Relaxed structures: Pm-3m NdHg(100) on I-42m Cu2CdGeTe4(001)

5 cells of NdHg(100) on 2 of Cu2CdGeTe4(001), with [02-1] along [110]; the film is strained by +2.4% and +2.4% in the plane and −4.9% along its normal. The learned potential PET-MAD placed the film on the substrate, for up to three pairs of terminations. DFT then relaxed up to 6 Å on each side of the interface, with the rest of the substrate held and the rest of the film rigid, and the same atoms of each slab alone.

The interface (8 Cd, 16 Cu, 8 Ge, 20 Hg, 20 Nd and 32 Te atoms), relaxed in r2SCAN+rVV10:
104
Lattice="6.1527 6.1527 0 -6.1527 6.1527 0 0 0 50.4" pbc="T T F"
Te -1.225 1.585 6.82
Te 1.264 4.595 6.821
Cu -3.073 6.184 6.779
Cu 3.08 6.184 6.779
Te -1.225 7.737 6.82
Te 1.264 10.747 6.821
Cd -3.078 9.22 8.395
Cd 3.074 9.22 8.395
Ge -0.003 6.15 8.51
Ge 6.15 6.15 8.51
Te -1.479 4.692 10.118
Te 4.674 4.692 10.118
Te -4.682 7.609 10.12
Te 1.471 7.609 10.12
Cu 0 3.076 11.452
Cu -3.076 6.153 11.452
Cu 3.076 6.153 11.452
Cu 0 9.229 11.452
Te -1.626 1.626 12.793
Te -4.527 4.527 12.793
Te 1.626 4.527 12.793
Te -1.626 7.779 12.793
Cd 0 0 14.437
Ge -3.076 3.076 14.437
Ge 3.076 3.076 14.437
Cd 0 6.153 14.437
Te 1.626 1.626 16.081
Te -1.626 4.527 16.081
Te 4.527 4.527 16.081
Te 1.626 7.779 16.081
Cu 0 3.076 17.422
Cu -3.076 6.153 17.422
Cu 3.076 6.153 17.422
Cu 0 9.229 17.422
Te -1.45 1.45 18.762
Te -4.702 4.702 18.762
Te 1.45 4.702 18.762
Te -1.45 7.603 18.762
Ge 0 0 20.406
Cd -3.076 3.076 20.406
Cd 3.076 3.076 20.406
Ge 0 6.153 20.406
Te 1.45 1.45 22.05
Te -1.45 4.702 22.05
Te 4.702 4.702 22.05
Te 1.45 7.603 22.05
Cu 0 3.076 23.39
Cu -3.076 6.153 23.39
Cu 3.076 6.153 23.39
Cu 0 9.229 23.39
Te 1.63 4.49 24.651
Te -1.66 1.692 24.773
Te -1.68 7.83 24.788
Te 1.777 10.472 24.776
Cd -5.956 6.171 26.029
Cd 0.677 6.83 25.989
Ge 2.88 3.01 26.479
Ge 2.637 8.612 26.619
Te 3.854 5.465 27.472
Te 0.05 4.263 28.243
Te -4.259 6.241 28.505
Cu -2.864 3.422 28.76
Te -0.675 8.433 28.822
Nd 1.886 6.854 29.36
Nd -0.736 1.508 29.643
Nd 2.585 3.008 29.663
Cu 4.752 4.826 29.669
Nd -1.671 5.767 30.293
Nd 1.069 10.263 30.72
Hg -2.52 2.903 31.718
Hg 0.663 4.276 32.125
Hg 4.407 5.653 32.064
Hg -4.188 6.956 32.227
Hg -0.65 8.062 32.293
Nd 1.894 6.888 33.609
Nd -0.534 1.878 33.847
Nd 3.131 3.225 33.879
Nd -1.831 5.501 33.931
Nd 0.669 10.565 34.086
Hg -3.022 3.156 35.739
Hg 0.669 4.386 35.739
Hg 4.361 5.617 35.739
Hg -4.253 6.847 35.739
Hg -0.561 8.078 35.739
Nd -0.561 1.925 37.545
Nd 3.131 3.155 37.545
Nd -1.792 5.617 37.545
Nd 1.9 6.847 37.545
Nd 0.669 10.539 37.545
Hg -3.02 3.162 39.491
Hg 0.671 4.392 39.491
Hg 4.363 5.623 39.491
Hg -4.251 6.853 39.491
Hg -0.56 8.084 39.491
Nd -0.57 1.927 41.423
Nd 3.122 3.158 41.423
Nd -1.801 5.619 41.423
Nd 1.891 6.849 41.423
Nd 0.66 10.541 41.423
Hg -3.035 3.159 43.178
Hg 0.657 4.389 43.178
Hg 4.348 5.62 43.178
Hg -4.265 6.85 43.178
Hg -0.574 8.081 43.178

The strained slab of Pm-3m NdHg(100) alone (20 Hg and 20 Nd atoms), relaxed in r2SCAN+rVV10:
40
Lattice="6.1527 6.1527 0 -6.1527 6.1527 0 0 0 26.88" pbc="T T F"
Nd -0.668 1.88 7.28
Nd 3.024 3.111 7.28
Nd -1.899 5.572 7.28
Nd 1.793 6.803 7.28
Nd 0.562 10.494 7.28
Hg 0.563 4.341 8.751
Hg 4.254 5.572 8.751
Hg -4.36 6.802 8.751
Hg -0.668 8.033 8.751
Hg 3.024 9.263 8.751
Nd -0.669 1.881 10.751
Nd 3.023 3.111 10.751
Nd -1.899 5.573 10.751
Nd 1.792 6.803 10.751
Nd 0.562 10.495 10.751
Hg 0.56 4.343 12.559
Hg 4.252 5.574 12.559
Hg -4.362 6.804 12.559
Hg -0.67 8.035 12.559
Hg 3.021 9.265 12.559
Nd -0.67 1.882 14.365
Nd 3.021 3.113 14.365
Nd -1.901 5.574 14.365
Nd 1.791 6.804 14.365
Nd 0.56 10.496 14.365
Hg 0.562 4.349 16.311
Hg 4.253 5.58 16.311
Hg -4.36 6.811 16.311
Hg -0.669 8.041 16.311
Hg 3.023 9.272 16.311
Nd -0.679 1.885 18.243
Nd 3.012 3.115 18.243
Nd -1.91 5.576 18.243
Nd 1.782 6.807 18.243
Nd 0.551 10.498 18.243
Hg 0.548 4.346 19.998
Hg 4.239 5.577 19.998
Hg -4.375 6.808 19.998
Hg -0.683 8.038 19.998
Hg 3.009 9.269 19.998

The interface (8 Cd, 16 Cu, 8 Ge, 20 Hg, 20 Nd and 32 Te atoms), relaxed in r2SCAN+rVV10:
104
Lattice="6.1527 6.1527 0 -6.1527 6.1527 0 0 0 50.4" pbc="T T F"
Te -1.225 1.585 6.944
Te 1.264 4.595 6.946
Cu -3.073 6.184 6.904
Cu 3.08 6.184 6.904
Te -1.225 7.737 6.944
Te 1.264 10.747 6.946
Cd -3.078 9.22 8.519
Cd 3.074 9.22 8.519
Ge -0.003 6.15 8.635
Ge 6.15 6.15 8.635
Te -1.479 4.692 10.243
Te 4.674 4.692 10.243
Te -4.682 7.609 10.245
Te 1.471 7.609 10.245
Cu 0 3.076 11.577
Cu -3.076 6.153 11.577
Cu 3.076 6.153 11.577
Cu 0 9.229 11.577
Te -1.626 1.626 12.918
Te -4.527 4.527 12.918
Te 1.626 4.527 12.918
Te -1.626 7.779 12.918
Cd 0 0 14.562
Ge -3.076 3.076 14.562
Ge 3.076 3.076 14.562
Cd 0 6.153 14.562
Te 1.626 1.626 16.206
Te -1.626 4.527 16.206
Te 4.527 4.527 16.206
Te 1.626 7.779 16.206
Cu 0 3.076 17.546
Cu -3.076 6.153 17.546
Cu 3.076 6.153 17.546
Cu 0 9.229 17.546
Te -1.45 1.45 18.887
Te -4.702 4.702 18.887
Te 1.45 4.702 18.887
Te -1.45 7.603 18.887
Ge 0 0 20.531
Cd -3.076 3.076 20.531
Cd 3.076 3.076 20.531
Ge 0 6.153 20.531
Te 1.45 1.45 22.175
Te -1.45 4.702 22.175
Te 4.702 4.702 22.175
Te 1.45 7.603 22.175
Cu 0 3.076 23.515
Cu -3.076 6.153 23.515
Cu 3.076 6.153 23.515
Cu 0 9.229 23.515
Te -1.605 7.733 24.8
Te -1.63 1.656 24.871
Te 1.605 4.569 24.902
Te 1.656 10.626 24.928
Ge -2.754 9.474 26.397
Cd 6.09 6.096 26.463
Cd -0.071 6.134 26.59
Ge 2.749 8.799 26.634
Te -4.282 7.839 27.925
Cu -1.359 10.323 28.043
Te -1.688 4.318 28.217
Te 3.805 6.382 28.798
Te -0.007 8.252 28.753
Cu 0.434 3.318 29.218
Hg -2.671 6.544 30.096
Hg 1.349 5.483 30.258
Hg 2.31 9.303 30.286
Hg 0.066 1.085 30.482
Hg -1.021 10.487 30.682
Nd -1.221 4.178 31.638
Nd 2.296 2.832 31.814
Nd -0.074 7.85 31.99
Nd 3.722 6.683 32.169
Nd -4.713 5.273 32.513
Hg 1.255 5.303 33.864
Hg 0.022 1.807 33.956
Hg -2.352 6.729 34.03
Hg -1.352 10.245 33.982
Hg 2.515 8.958 34.072
Nd 2.484 2.924 35.756
Nd -1.207 4.155 35.756
Nd -4.899 5.385 35.756
Nd 3.715 6.616 35.756
Nd 0.023 7.846 35.756
Hg 0.023 1.694 37.562
Hg 1.254 5.385 37.562
Hg -2.438 6.616 37.562
Hg 2.485 9.077 37.562
Hg -1.207 10.307 37.562
Nd 2.482 2.92 39.457
Nd -1.21 4.15 39.457
Nd -4.902 5.381 39.457
Nd 3.712 6.611 39.457
Nd 0.021 7.842 39.457
Hg 0.025 1.688 41.548
Hg 1.256 5.38 41.548
Hg -2.436 6.611 41.548
Hg 2.486 9.072 41.548
Hg -1.205 10.302 41.548
Nd 2.488 2.913 43.225
Nd -1.204 4.144 43.225
Nd -4.896 5.374 43.225
Nd 3.718 6.605 43.225
Nd 0.027 7.835 43.225

The strained slab of Pm-3m NdHg(100) alone (20 Hg and 20 Nd atoms), relaxed in r2SCAN+rVV10:
40
Lattice="6.1527 6.1527 0 -6.1527 6.1527 0 0 0 26.88" pbc="T T F"
Hg 0.044 1.662 7.162
Hg 1.266 5.372 7.163
Hg -2.422 6.595 7.168
Hg 2.488 9.053 7.169
Hg -1.18 10.281 7.17
Nd 2.498 2.907 8.841
Nd -1.191 4.126 8.839
Nd 3.731 6.593 8.842
Nd -4.878 5.365 8.851
Nd 0.035 7.821 8.854
Hg 0.04 1.677 10.728
Hg 1.273 5.363 10.728
Hg -2.42 6.595 10.73
Hg 2.507 9.056 10.729
Hg -1.194 10.29 10.73
Nd 2.501 2.905 12.529
Nd -1.191 4.136 12.529
Nd -4.883 5.367 12.529
Nd 3.731 6.597 12.529
Nd 0.04 7.828 12.529
Hg 0.04 1.675 14.335
Hg 1.27 5.367 14.335
Hg -2.421 6.597 14.335
Hg 2.501 9.058 14.335
Hg -1.191 10.289 14.335
Nd 2.498 2.901 16.23
Nd -1.194 4.131 16.23
Nd -4.885 5.362 16.23
Nd 3.728 6.593 16.23
Nd 0.037 7.823 16.23
Hg 0.042 1.669 18.321
Hg 1.272 5.361 18.321
Hg -2.419 6.592 18.321
Hg 2.503 9.053 18.321
Hg -1.189 10.283 18.321
Nd 2.504 2.894 19.997
Nd -1.188 4.125 19.997
Nd -4.879 5.355 19.997
Nd 3.735 6.586 19.997
Nd 0.043 7.816 19.997
